Relaxed crystal structures

Eu2Bi2S5 (P-3m1), relaxed in r2SCAN+rVV10:
{"group": "P-3m1", "cell": {"a": 4.087, "c": 16.067}, "sites": [["Eu", "2d", "1/3", "2/3", 0.1064], ["Bi", "2c", 0, 0, 0.3286], ["S", "1a", 0, 0, 0], ["S", "2d", "1/3", "2/3", 0.4142], ["S", "2d", "1/3", "2/3", 0.7897]]}

EuCuScS3 (Cmcm), relaxed in r2SCAN+rVV10:
{"group": "Cmcm", "cell": {"a": 3.789, "b": 12.585, "c": 9.652}, "sites": [["Eu", "4c", 0, 0.7495, 0.25], ["Sc", "4a", 0, 0, 0], ["Cu", "4c", 0, 0.472, 0.25], ["S", "8f", 0, 0.364, 0.0599], ["S", "4c", 0, 0.0761, 0.25]]}

EuH2S2 (R-3m), relaxed in r2SCAN+rVV10:
{"group": "R-3m", "cell": {"a": 5.146, "c": 11.994}, "sites": [["Eu", "3a", 0, 0, 0], ["S", "6c", 0, 0, 0.2568], ["H", "6c", 0, 0, 0.3691]]}

EuS2O3 (C2/m), relaxed in r2SCAN+rVV10:
{"group": "C2/m", "cell": {"a": 6.655, "b": 7.165, "c": 8.348, "beta": 90.35}, "sites": [["Eu", "4i", 0.1642, 0, 0.2826], ["S", "4i", 0.651, 0, 0.2916], ["S", "4i", 0.7971, 0, 0.085], ["O", "4i", 0.8078, 0, 0.4195], ["O", "8j", 0.5197, 0.1667, 0.3077]]}

EuBeSiS4 (I222), relaxed in r2SCAN+rVV10:
{"group": "I222", "cell": {"a": 7.205, "b": 7.321, "c": 5.527}, "sites": [["Eu", "2a", 0, 0, 0], ["Be", "2b", 0.5, 0, 0], ["Si", "2d", 0, 0.5, 0], ["S", "8k", 0.3446, 0.1594, 0.2501]]}

EuB2S4 (I422), relaxed in r2SCAN+rVV10:
{"group": "I422", "cell": {"a": 7.09, "c": 5.178}, "sites": [["Eu", "2a", 0, 0, 0], ["B", "4c", 0, 0.5, 0], ["S", "8j", 0.1433, 0.6433, 0.25]]}

EuAlBS4 (I222), relaxed in r2SCAN+rVV10:
{"group": "I222", "cell": {"a": 7.236, "b": 7.153, "c": 5.548}, "sites": [["Eu", "2a", 0, 0, 0], ["B", "2b", 0.5, 0, 0], ["Al", "2d", 0, 0.5, 0], ["S", "8k", 0.3493, 0.1571, 0.2121]]}

EuH2S2 (P21/m), relaxed in r2SCAN+rVV10:
{"group": "P2_1/m", "cell": {"a": 5.852, "b": 4.653, "c": 7.27, "beta": 109.22}, "sites": [["Eu", "2e", 0.1679, 0.25, 0.3105], ["H", "2e", 0.5201, 0.25, 0.8921], ["H", "2e", 0.6839, 0.25, 0.2264], ["S", "2e", 0.7109, 0.25, 0.4198], ["S", "2e", 0.7599, 0.25, 0.9226]]}

Eu2H3S3Cl (Pm), relaxed in r2SCAN+rVV10:
{"group": "Pm", "cell": {"a": 5.876, "b": 4.701, "c": 7.137, "beta": 110.2}, "sites": [["Eu", "1a", 0.168, 0, 0.308], ["Eu", "1b", 0.8298, 0.5, 0.6893], ["S", "1a", 0.7103, 0, 0.417], ["S", "1b", 0.2841, 0.5, 0.5825], ["S", "1a", 0.76, 0, 0.9148], ["Cl", "1b", 0.2385, 0.5, 0.083], ["H", "1a", 0.6768, 0, 0.2187], ["H", "1b", 0.35, 0.5, 0.7838], ["H", "1a", 0.5212, 0, 0.8848]]}

Eu2H3S3Cl (Pm), relaxed in r2SCAN:
{"group": "Pm", "cell": {"a": 5.934, "b": 4.77, "c": 7.18, "beta": 110.2}, "sites": [["Eu", "1a", 0.168, 0, 0.308], ["Eu", "1b", 0.8263, 0.5, 0.6879], ["S", "1a", 0.7099, 0, 0.4171], ["S", "1b", 0.2815, 0.5, 0.5813], ["S", "1a", 0.7645, 0, 0.9126], ["Cl", "1b", 0.2324, 0.5, 0.084], ["H", "1a", 0.6739, 0, 0.22], ["H", "1b", 0.3441, 0.5, 0.781], ["H", "1a", 0.5289, 0, 0.8845]]}
